Relaxed structures from a DFT study of interstitial H near the interface of SiO2 on the polar faces of GaN

They can include metastable forms and reference structures, such as a clean host or a free molecule. Learned potentials proposed many of the starting structures, and made any amorphous part.

A periodic cell (Ga79H7N75O73Si33, charge +1), relaxed in r2SCAN:
267
Lattice="11.4786 0 0 -0.4415 11.4701 0 0.483 -0.349 25.1699" pbc="T T T"
N 2.304 8.848 0.433
N 8.458 7.2 0.509
N 4.593 11.113 0.598
N 9.38 4.182 0.706
N 6.248 4.882 0.746
N 3.223 5.736 0.715
N 0.119 6.482 0.71
N 5.41 8.01 0.683
N 1.89 0.459 0.843
N 1.012 3.471 0.843
N 10.711 9.558 0.821
N 7.719 10.352 0.844
N 10.315 1.187 0.911
N 7.197 1.926 0.903
N 4.109 2.723 0.964
Ga 10.252 7.731 1.244
Ga 4.072 9.347 1.208
Ga 3.72 0.882 1.336
Ga 11.125 4.742 1.349
Ga 8.011 5.433 1.259
Ga 1.88 7.064 1.255
Ga 7.196 8.545 1.316
Ga 1.03 10.087 1.306
Ga 6.755 0.11 1.372
Ga 8.978 2.43 1.432
Ga 2.764 3.999 1.429
Ga 4.997 6.204 1.366
Ga 0.571 1.705 1.484
Ga 5.877 3.188 1.519
Ga 9.455 10.881 1.478
N 1.897 7.044 3.247
N 10.249 7.769 3.241
N 4.09 9.315 3.217
N 6.749 0.115 3.341
N 3.681 0.889 3.326
N 11.149 4.723 3.314
N 8.056 5.494 3.258
N 4.986 6.253 3.313
N 7.187 8.532 3.277
N 1.021 10.067 3.275
N 0.594 1.677 3.411
N 8.954 2.431 3.403
N 5.866 3.19 3.44
N 2.767 3.977 3.367
N 9.416 10.832 3.409
Ga 9.379 4.25 3.939
Ga 3.215 5.771 3.942
Ga 0.121 6.522 3.895
Ga 8.505 7.26 3.929
Ga 5.41 8.047 3.916
Ga 2.347 8.813 3.921
Ga 10.745 9.53 3.933
Ga 1.918 0.371 3.951
Ga 10.307 1.149 3.978
Ga 7.178 1.891 3.988
Ga 4.079 2.676 3.993
Ga 1.001 3.476 3.985
Ga 6.313 4.996 3.977
Ga 7.631 10.309 3.957
Ga 4.54 11.074 3.951
N 1.901 0.373 5.913
N 10.32 1.125 5.95
N 7.183 1.906 5.947
N 0.997 3.462 5.924
N 9.376 4.234 5.913
N 6.306 4.994 5.934
N 3.228 5.76 5.895
N 0.125 6.516 5.877
N 8.504 7.27 5.901
N 5.421 8.043 5.895
N 2.347 8.825 5.89
N 10.749 9.545 5.894
N 7.629 10.316 5.922
N 4.546 11.086 5.924
N 4.077 2.688 5.952
Ga 8.991 2.403 6.352
Ga 0.619 1.671 6.545
Ga 5.849 3.21 6.548
Ga 11.154 4.732 6.528
Ga 1.906 7.036 6.5
Ga 10.27 7.782 6.532
Ga 9.41 10.788 6.524
Ga 6.75 0.117 6.567
Ga 3.653 0.886 6.553
Ga 2.752 3.995 6.552
Ga 8.053 5.511 6.587
Ga 4.982 6.268 6.573
Ga 7.18 8.539 6.565
Ga 4.107 9.304 6.567
Ga 1.015 10.075 6.567
H 8.143 3.165 7.983
N 1.927 7.048 8.432
N 6.738 0.118 8.533
N 3.629 0.902 8.51
N 0.587 1.684 8.507
N 8.81 2.552 8.468
N 5.842 3.218 8.511
N 2.71 4.011 8.498
N 11.15 4.727 8.479
N 4.987 6.265 8.542
N 10.251 7.802 8.492
N 7.183 8.554 8.536
N 4.113 9.306 8.546
N 9.406 10.817 8.479
N 8.033 5.503 8.566
N 1.001 10.096 8.55
Ga 10.296 1.134 8.996
Ga 0.164 6.54 9.009
Ga 4.031 2.73 9.072
Ga 2.323 8.796 9.147
Ga 4.511 11.111 9.138
Ga 1.896 0.396 9.232
Ga 7.044 1.88 9.226
Ga 0.976 3.471 9.2
Ga 9.427 4.324 9.217
Ga 3.208 5.775 9.184
Ga 8.498 7.295 9.205
Ga 5.446 8.024 9.216
Ga 10.739 9.542 9.21
Ga 7.651 10.329 9.178
Ga 6.254 4.983 9.263
N 10.187 1.216 10.853
N 0.21 6.533 10.873
N 3.973 2.764 10.956
N 7.093 1.954 11.13
N 9.353 4.227 11.117
N 3.212 5.77 11.107
N 2.355 8.806 11.095
N 7.719 10.374 11.122
N 4.512 11.152 11.123
N 0.883 3.438 11.219
N 8.495 7.279 11.181
N 5.47 8.056 11.236
N 10.771 9.504 11.247
N 1.902 0.419 11.277
N 6.205 4.957 11.27
Ga 4.108 9.34 11.507
Ga 6.772 0.149 11.738
Ga 0.403 1.584 11.709
Ga 8.893 2.435 11.681
Ga 11.113 4.863 11.652
Ga 10.335 7.607 11.684
Ga 9.511 10.923 11.669
Ga 3.725 1.054 11.754
Ga 5.688 3.133 11.774
Ga 2.706 4.006 11.807
Ga 7.996 5.472 11.801
Ga 1.883 7.009 11.797
Ga 7.255 8.621 11.903
Ga 1.081 10.046 11.925
Ga 4.897 6.273 11.973
O 10.948 0.377 13.144
O 10.619 6.077 13.069
O 4.866 2.048 13.221
H 2.719 3.942 13.329
H 1.663 6.937 13.303
O 8.914 1.999 13.433
O 6.633 -0.173 13.47
O 8.173 5.331 13.582
O 7.403 8.934 13.693
O 1.476 9.802 13.665
O 4.803 6.371 13.793
Si 9.816 0.946 14.251
Si 9.599 5.598 14.263
Si 7.079 10.352 14.424
O 8.516 11.117 14.722
Si 4.958 2.435 14.831
O 6.059 3.648 14.866
O 10.144 4.25 14.938
O 3.168 8.089 14.879
Si 2.397 9.511 14.947
O 3.566 10.651 14.957
Si 3.932 6.683 15.124
O 3.509 2.924 15.344
O 2.817 5.498 15.323
O 9.634 6.838 15.297
O 10.586 1.691 15.455
O 0.981 3.515 15.672
O 6.118 10.249 15.736
O 5.442 1.209 15.751
Si 10.895 3.218 15.931
Si 2.49 4.036 15.94
O 7.375 5.857 16.036
Si 4.747 11.088 15.99
Si 6.776 4.33 16.161
O 1.551 9.575 16.307
O 4.786 6.806 16.534
Si 8.521 6.96 16.454
O 7.901 3.307 16.696
O 8.195 8.541 16.658
O 10.515 9.878 16.852
O 5.613 4.458 17.288
O 10.346 3.368 17.462
O 2.61 4.122 17.524
Si 0.505 9.594 17.514
Si 9.038 9.662 17.493
O 4.227 10.811 17.492
O 8.133 10.991 17.675
Si 5.266 5.95 17.853
O 9.118 6.487 17.88
Si 8.816 3.216 18.043
O 0.531 8.162 18.293
O 0.919 10.79 18.545
O 6.599 6.442 18.683
O 8.576 1.832 18.821
Si 2.747 4.874 18.93
O 4.057 5.835 18.911
Si 4.886 -0.177 19.025
Si 8.021 0.326 18.988
O 9.392 9.207 19.014
O 6.431 0.272 19.133
O 8.349 4.373 19.087
Si 8.13 5.982 19.068
O 1.456 5.803 19.223
O 4.002 1.16 19.29
Si 0.991 7.307 19.596
O 2.925 3.664 19.965
O 4.042 10.043 20.004
Si 1.206 -0.131 20.071
O 2.263 8.061 20.246
O 1.647 1.413 20.279
Si 3.132 2.103 20.291
O 8.162 11.094 20.335
Si 9.44 10.112 20.367
O 8.591 6.629 20.466
O 10.711 11.099 20.506
O 11.227 7.15 20.647
Si 2.882 9.385 20.941
O 1.708 10.49 21.069
Si 9.767 7.373 21.297
O 9.468 8.957 21.484
O 3.956 2.192 21.679
O 5.361 0.036 22.318
O 3.259 8.935 22.467
Si 4.838 1.469 22.801
O 9.671 6.749 22.82
O 5.74 8.95 23.401
O 4.925 4.462 23.503
O 11.069 4.574 23.546
O 1.132 7.636 23.498
O 6.051 2.228 23.58
O 9.771 2.215 23.628
O 8.37 4.413 23.639
O 2.33 5.027 23.561
O 1.124 1.183 23.733
O 6.976 6.549 23.651
O 7.792 -0.254 23.806
O 4.277 6.903 23.796
O 8.32 8.622 23.836
Si 2.297 8.693 23.767
O 9.918 10.639 23.833
Ga 5.605 10.691 23.761
O 3.709 1.011 23.949
Ga 0.766 5.89 23.912
Si 8.532 7.035 23.933
O 1.634 10.186 23.875
Si 9.795 3.757 24.046
Ga 6.609 3.996 23.957
Ga 10.859 0.882 24.095
Si 3.78 5.374 24.083
Si 5.739 7.548 24.078
Si 2.316 0.266 24.248
Si 8.447 10.157 24.239
H 7.653 1.549 25.045
H 1.508 3.072 24.988
H 11.141 9.328 24.973
H 4.677 2.401 25.118

A periodic cell (Ga79H7N75O73Si33, charge -1), relaxed in r2SCAN:
267
Lattice="11.4786 0 0 -0.4415 11.4701 0 0.483 -0.349 25.1699" pbc="T T T"
N 2.298 8.865 0.423
N 8.462 7.219 0.511
N 4.598 11.125 0.583
N 9.383 4.204 0.684
N 6.254 4.898 0.727
N 3.225 5.754 0.702
N 0.117 6.497 0.71
N 5.418 8.024 0.673
N 1.89 0.477 0.831
N 1.004 3.48 0.834
N 10.712 9.581 0.828
N 7.729 10.37 0.83
N 10.324 1.198 0.896
N 7.205 1.941 0.873
N 4.11 2.74 0.941
Ga 4.073 9.356 1.206
Ga 3.722 0.898 1.339
Ga 8.015 5.446 1.276
Ga 1.881 7.078 1.265
Ga 10.255 7.753 1.264
Ga 7.2 8.568 1.333
Ga 1.031 10.11 1.328
Ga 6.764 0.129 1.373
Ga 8.988 2.447 1.422
Ga 2.758 4.014 1.417
Ga 11.123 4.754 1.363
Ga 5.002 6.214 1.371
Ga 0.571 1.716 1.507
Ga 5.883 3.2 1.506
Ga 9.454 10.905 1.505
N 1.894 7.06 3.241
N 10.248 7.792 3.247
N 4.087 9.308 3.187
N 6.755 0.132 3.317
N 3.685 0.901 3.303
N 2.754 4.002 3.337
N 11.146 4.74 3.314
N 8.054 5.507 3.258
N 4.99 6.258 3.308
N 7.189 8.554 3.281
N 1.023 10.091 3.284
N 0.596 1.687 3.421
N 8.976 2.455 3.36
N 5.872 3.197 3.409
N 9.413 10.861 3.422
Ga 3.214 5.782 3.944
Ga 0.118 6.537 3.908
Ga 8.501 7.274 3.946
Ga 5.412 8.053 3.924
Ga 2.348 8.828 3.929
Ga 4.545 11.073 3.927
Ga 1.937 0.396 3.993
Ga 10.298 1.185 4.032
Ga 7.21 1.914 3.98
Ga 4.077 2.7 3.973
Ga 1.001 3.489 3.998
Ga 9.376 4.253 3.965
Ga 6.311 4.988 4.002
Ga 10.742 9.56 3.958
Ga 7.624 10.34 3.999
N 4.535 11.005 5.843
N 1.95 0.401 5.94
N 7.261 1.939 5.88
N 4.024 2.757 5.883
N 0.984 3.477 5.928
N 9.379 4.265 5.913
N 6.297 4.962 5.944
N 3.221 5.785 5.889
N 0.122 6.534 5.878
N 8.498 7.284 5.906
N 5.432 8.026 5.894
N 2.337 8.826 5.888
N 10.748 9.573 5.908
N 7.611 10.355 5.948
N 10.317 1.168 5.975
Ga 8.969 2.463 6.529
Ga 2.741 4.014 6.541
Ga 11.144 4.745 6.534
Ga 1.901 7.048 6.505
Ga 10.266 7.803 6.538
Ga 6.67 0.214 6.603
Ga 3.785 0.93 6.593
Ga 0.629 1.672 6.57
Ga 5.836 3.105 6.588
Ga 8.036 5.504 6.593
Ga 4.993 6.247 6.571
Ga 7.182 8.571 6.572
Ga 4.111 9.289 6.552
Ga 1.03 10.108 6.573
Ga 9.397 10.833 6.551
H 5.411 1.396 7.24
N 1.931 7.046 8.437
N 0.596 1.671 8.533
N 8.918 2.454 8.466
N 2.724 4.01 8.493
N 11.141 4.717 8.482
N 4.99 6.282 8.541
N 10.265 7.796 8.495
N 7.205 8.549 8.545
N 4.13 9.322 8.541
N 9.443 10.809 8.508
N 6.803 0.103 8.589
N 3.594 0.889 8.575
N 5.855 3.271 8.558
N 8.04 5.512 8.564
N 1.013 10.085 8.556
Ga 10.261 1.175 9.021
Ga 0.163 6.522 9.002
Ga 7.154 1.943 9.137
Ga 4.057 2.721 9.069
Ga 9.37 4.216 9.132
Ga 2.341 8.8 9.137
Ga 4.55 11.147 9.125
Ga 1.883 0.389 9.244
Ga 0.983 3.46 9.178
Ga 3.22 5.77 9.175
Ga 8.516 7.28 9.2
Ga 5.461 8.036 9.201
Ga 10.751 9.541 9.203
Ga 7.691 10.325 9.191
Ga 6.27 5.005 9.256
N 10.233 1.183 10.908
N 0.227 6.522 10.871
N 3.984 2.766 10.963
N 7.128 1.955 11.098
N 9.357 4.203 11.078
N 3.23 5.768 11.105
N 2.376 8.801 11.094
N 7.753 10.357 11.148
N 4.536 11.151 11.125
N 0.905 3.434 11.211
N 8.515 7.266 11.19
N 5.489 8.053 11.237
N 1.917 0.403 11.316
N 6.22 4.967 11.279
N 10.797 9.485 11.253
Ga 4.132 9.343 11.479
Ga 11.108 4.841 11.602
Ga 6.802 0.155 11.706
Ga 3.741 1.045 11.728
Ga 0.436 1.582 11.7
Ga 8.92 2.413 11.678
Ga 5.722 3.123 11.723
Ga 10.354 7.6 11.665
Ga 9.544 10.903 11.694
Ga 2.72 4.004 11.799
Ga 8.022 5.447 11.781
Ga 1.899 7.002 11.784
Ga 7.275 8.613 11.902
Ga 1.096 10.031 11.924
Ga 4.915 6.273 11.964
O 10.65 6.027 13.071
O 10.943 0.304 13.21
O 4.888 2.047 13.216
H 2.717 3.956 13.327
H 1.694 6.939 13.296
O 6.647 -0.164 13.454
O 8.94 1.994 13.45
O 8.193 5.302 13.576
O 7.399 8.928 13.705
O 1.458 9.751 13.675
O 4.795 6.377 13.798
Si 9.618 5.574 14.25
Si 9.815 0.919 14.268
Si 7.068 10.352 14.414
Si 4.966 2.423 14.811
O 8.484 11.122 14.783
O 6.064 3.638 14.884
O 3.166 8.082 14.941
O 10.139 4.249 14.993
Si 2.383 9.496 14.951
O 3.539 10.65 14.962
Si 3.933 6.671 15.129
O 3.517 2.912 15.344
O 2.815 5.487 15.338
O 9.633 6.827 15.282
O 10.579 1.671 15.485
O 0.984 3.491 15.695
O 6.092 10.231 15.721
O 5.436 1.201 15.752
Si 10.895 3.195 15.948
Si 2.496 4.018 15.935
O 7.375 5.839 16.044
Si 4.734 11.081 15.977
Si 6.785 4.31 16.171
O 1.533 9.578 16.314
Si 8.526 6.943 16.44
O 4.792 6.776 16.546
O 7.912 3.29 16.712
O 8.185 8.52 16.66
O 10.493 9.881 16.858
O 5.634 4.434 17.315
O 10.358 3.339 17.491
O 2.631 4.102 17.523
Si 0.487 9.601 17.512
Si 9.013 9.654 17.487
O 4.224 10.804 17.488
O 8.096 10.974 17.684
Si 5.276 5.928 17.861
O 9.123 6.471 17.87
Si 8.825 3.199 18.057
O 0.516 8.176 18.306
O 0.901 10.805 18.535
O 6.606 6.429 18.695
O 8.569 1.817 18.839
Si 2.747 4.865 18.922
O 4.067 5.813 18.924
Si 4.864 -0.173 19.017
Si 7.998 0.316 18.997
O 9.368 9.199 19.009
O 6.407 0.283 19.146
O 8.363 4.363 19.098
Si 8.142 5.972 19.065
O 1.458 5.807 19.19
O 3.973 1.164 19.263
Si 0.992 7.303 19.591
O 2.89 3.66 19.969
O 4.015 10.056 20.003
Si 1.184 -0.136 20.067
O 2.273 8.045 20.236
O 1.639 1.402 20.293
Si 3.12 2.1 20.288
O 8.133 11.071 20.341
Si 9.424 10.105 20.361
O 8.606 6.625 20.459
O 10.681 11.112 20.48
O 11.236 7.133 20.648
Si 2.866 9.378 20.943
O 1.666 10.457 21.054
Si 9.777 7.364 21.303
O 9.489 8.951 21.474
O 3.974 2.187 21.652
O 5.362 0.033 22.319
O 3.248 8.936 22.463
Si 4.846 1.472 22.792
O 9.673 6.756 22.824
O 5.748 8.958 23.382
O 6.062 2.242 23.545
O 4.925 4.472 23.492
O 11.071 4.596 23.52
O 2.335 5.057 23.543
O 1.124 7.653 23.491
O 9.798 2.233 23.605
O 8.372 4.409 23.604
O 6.989 6.566 23.642
O 1.131 1.195 23.703
O 7.8 -0.249 23.779
O 4.292 6.915 23.781
O 8.335 8.641 23.818
Si 2.288 8.709 23.778
Ga 5.611 10.696 23.772
O 9.923 10.658 23.803
O 3.706 1.033 23.928
Ga 0.767 5.904 23.925
Si 8.54 7.057 23.944
O 1.64 10.207 23.855
Si 9.8 3.774 24.034
Ga 6.612 4.011 23.957
Ga 10.87 0.896 24.1
Si 3.785 5.391 24.079
Si 5.75 7.563 24.076
Si 2.316 0.284 24.246
Si 8.459 10.175 24.234
H 7.663 1.558 25.017
H 1.486 3.07 24.981
H 11.14 9.353 24.982
H 4.667 2.415 25.097

A periodic cell (Ga79H7N75O73Si33, charge -1), relaxed in r2SCAN:
267
Lattice="11.4786 0 0 -0.4415 11.4701 0 0.483 -0.349 25.1699" pbc="T T T"
N 2.295 8.858 0.43
N 8.456 7.214 0.502
N 4.586 11.122 0.593
N 9.381 4.189 0.677
N 6.245 4.891 0.725
N 3.213 5.739 0.7
N 0.112 6.493 0.702
N 5.409 8.028 0.672
N 1.886 0.471 0.846
N 1.014 3.47 0.838
N 10.704 9.573 0.829
N 7.723 10.36 0.834
N 10.315 1.193 0.895
N 7.195 1.928 0.876
N 4.107 2.729 0.954
Ga 4.067 9.357 1.22
Ga 11.127 4.745 1.346
Ga 8.013 5.439 1.259
Ga 1.874 7.069 1.264
Ga 10.248 7.743 1.264
Ga 7.197 8.555 1.333
Ga 1.023 10.1 1.328
Ga 6.754 0.116 1.378
Ga 3.716 0.894 1.363
Ga 8.974 2.437 1.425
Ga 2.764 4.002 1.44
Ga 4.989 6.215 1.353
Ga 0.558 1.712 1.511
Ga 5.879 3.191 1.509
Ga 9.45 10.9 1.506
N 8.059 5.497 3.23
N 1.892 7.057 3.24
N 10.241 7.78 3.247
N 4.082 9.326 3.213
N 6.745 0.107 3.323
N 3.677 0.903 3.336
N 11.166 4.732 3.289
N 4.969 6.276 3.278
N 7.189 8.532 3.279
N 1.014 10.08 3.285
N 0.575 1.685 3.425
N 8.95 2.441 3.363
N 5.874 3.194 3.412
N 2.775 3.982 3.368
N 9.412 10.856 3.423
Ga 9.391 4.245 3.935
Ga 6.301 5.013 3.948
Ga 3.212 5.78 3.945
Ga 0.115 6.528 3.904
Ga 5.407 8.056 3.922
Ga 2.342 8.823 3.932
Ga 1.909 0.389 3.978
Ga 7.19 1.891 3.99
Ga 4.105 2.693 4.027
Ga 1.006 3.482 4.002
Ga 8.498 7.245 3.962
Ga 10.732 9.545 3.959
Ga 7.631 10.312 3.98
Ga 4.54 11.085 3.964
Ga 10.273 1.187 4.053
N 9.459 4.257 5.843
N 6.233 5.069 5.85
N 1.896 0.39 5.929
N 7.166 1.834 5.891
N 1.027 3.46 5.932
N 3.207 5.775 5.889
N 0.13 6.537 5.874
N 8.492 7.225 5.92
N 5.414 8.071 5.892
N 2.343 8.834 5.893
N 10.737 9.555 5.91
N 7.638 10.293 5.931
N 4.533 11.086 5.925
N 10.265 1.183 5.993
N 4.125 2.707 5.971
Ga 11.173 4.736 6.517
Ga 1.896 7.046 6.506
Ga 10.246 7.775 6.539
Ga 6.755 0.102 6.56
Ga 3.664 0.916 6.558
Ga 0.579 1.678 6.569
Ga 8.867 2.526 6.576
Ga 5.982 3.257 6.596
Ga 2.783 3.99 6.554
Ga 8.018 5.371 6.625
Ga 4.963 6.292 6.553
Ga 7.195 8.513 6.574
Ga 4.104 9.318 6.574
Ga 1.008 10.085 6.573
Ga 9.407 10.833 6.553
H 7.612 3.749 7.213
N 1.927 7.041 8.438
N 6.767 0.135 8.528
N 3.643 0.892 8.516
N 0.616 1.66 8.536
N 8.958 2.411 8.523
N 2.715 4.01 8.501
N 11.133 4.711 8.472
N 4.989 6.269 8.531
N 10.266 7.795 8.499
N 7.198 8.56 8.547
N 9.438 10.798 8.51
N 5.8 3.21 8.567
N 8.042 5.548 8.628
N 4.128 9.31 8.555
N 1.018 10.084 8.555
Ga 10.286 1.15 9.041
Ga 0.154 6.512 9.002
Ga 7.168 1.951 9.14
Ga 4.029 2.719 9.084
Ga 9.359 4.21 9.139
Ga 2.335 8.789 9.142
Ga 4.552 11.13 9.126
Ga 1.914 0.385 9.22
Ga 0.973 3.463 9.172
Ga 6.27 4.976 9.244
Ga 3.219 5.768 9.175
Ga 8.516 7.299 9.224
Ga 5.465 8.018 9.204
Ga 10.75 9.534 9.207
Ga 7.673 10.341 9.176
N 10.252 1.165 10.93
N 0.225 6.513 10.873
N 3.971 2.751 10.975
N 7.129 1.946 11.101
N 9.36 4.193 11.091
N 3.231 5.763 11.104
N 2.375 8.793 11.095
N 7.743 10.362 11.134
N 4.539 11.145 11.116
N 0.909 3.434 11.205
N 8.517 7.274 11.214
N 5.489 8.044 11.239
N 10.797 9.476 11.25
N 1.935 0.394 11.298
N 6.214 4.952 11.274
Ga 4.132 9.334 11.474
Ga 11.106 4.834 11.608
Ga 6.802 0.153 11.716
Ga 0.46 1.583 11.67
Ga 8.929 2.4 11.684
Ga 5.719 3.113 11.719
Ga 10.357 7.593 11.676
Ga 9.544 10.889 11.709
Ga 3.751 1.036 11.751
Ga 2.718 4.002 11.803
Ga 8.02 5.443 11.774
Ga 1.897 6.993 11.785
Ga 7.273 8.616 11.905
Ga 1.093 10.023 11.918
Ga 4.916 6.262 11.964
O 10.653 6.018 13.078
O 10.913 0.235 13.238
O 4.881 2.028 13.22
H 2.708 3.963 13.33
H 1.694 6.931 13.296
O 6.627 -0.179 13.459
O 8.932 1.963 13.451
O 8.186 5.299 13.571
O 7.399 8.932 13.706
O 1.455 9.745 13.668
O 4.789 6.37 13.798
Si 9.61 5.564 14.249
Si 9.802 0.891 14.28
Si 7.049 10.345 14.427
Si 4.957 2.413 14.815
O 8.448 11.123 14.825
O 6.056 3.627 14.882
O 3.164 8.079 14.939
Si 2.372 9.49 14.949
O 10.125 4.234 14.989
O 3.518 10.653 14.968
Si 3.927 6.667 15.129
O 3.508 2.906 15.341
O 2.809 5.483 15.342
O 9.627 6.816 15.283
O 10.579 1.658 15.481
O 0.974 3.489 15.692
O 6.064 10.212 15.726
O 5.425 1.192 15.76
Si 10.886 3.183 15.943
Si 2.487 4.013 15.934
O 7.367 5.829 16.042
Si 4.715 11.074 15.984
Si 6.776 4.301 16.169
O 1.516 9.564 16.308
Si 8.518 6.934 16.438
O 4.786 6.772 16.545
O 7.901 3.28 16.713
O 8.175 8.51 16.658
O 10.481 9.877 16.86
O 5.624 4.427 17.311
O 10.349 3.328 17.487
O 2.623 4.09 17.523
Si 0.475 9.595 17.512
Si 8.999 9.647 17.486
O 4.205 10.799 17.495
O 8.079 10.963 17.688
Si 5.268 5.92 17.86
O 9.115 6.463 17.869
Si 8.816 3.189 18.056
O 0.504 8.171 18.308
O 0.895 10.799 18.532
O 6.598 6.418 18.694
O 8.56 1.808 18.84
Si 2.738 4.857 18.92
O 4.059 5.804 18.922
Si 4.852 -0.177 19.023
Si 7.986 0.308 19
O 9.354 9.189 19.008
O 6.395 0.278 19.149
O 8.356 4.354 19.096
Si 8.135 5.963 19.064
O 1.45 5.801 19.184
O 3.964 1.161 19.27
Si 0.983 7.297 19.59
O 2.877 3.655 19.972
O 4.003 10.052 20.009
Si 1.174 -0.143 20.065
O 2.265 8.038 20.236
O 1.629 1.394 20.295
Si 3.108 2.096 20.293
O 8.122 11.063 20.343
Si 9.413 10.097 20.358
O 8.597 6.617 20.457
O 10.669 11.107 20.471
O 11.229 7.123 20.648
Si 2.854 9.371 20.945
O 1.651 10.447 21.055
Si 9.769 7.357 21.3
O 9.483 8.945 21.472
O 3.958 2.183 21.659
O 5.348 0.03 22.325
O 3.239 8.93 22.464
Si 4.834 1.469 22.797
O 9.662 6.751 22.821
O 5.733 8.957 23.379
O 6.052 2.236 23.55
O 4.917 4.468 23.487
O 11.062 4.593 23.515
O 2.326 5.053 23.533
O 1.118 7.652 23.493
O 9.794 2.226 23.591
O 8.363 4.4 23.603
O 6.978 6.564 23.643
O 1.126 1.188 23.715
O 7.787 -0.253 23.789
O 4.281 6.909 23.788
O 8.321 8.64 23.812
Si 2.284 8.703 23.782
Ga 5.598 10.693 23.778
O 9.913 10.654 23.804
O 3.699 1.033 23.939
Ga 0.759 5.901 23.919
Si 8.53 7.057 23.94
O 1.641 10.204 23.866
Si 9.794 3.765 24.027
Ga 6.603 4.004 23.957
Ga 10.862 0.891 24.1
Si 3.774 5.382 24.077
Si 5.738 7.563 24.076
Si 8.45 10.171 24.237
Si 2.313 0.281 24.259
H 7.649 1.542 25.02
H 1.513 3.055 24.985
H 11.132 9.344 24.983
H 4.656 2.399 25.109
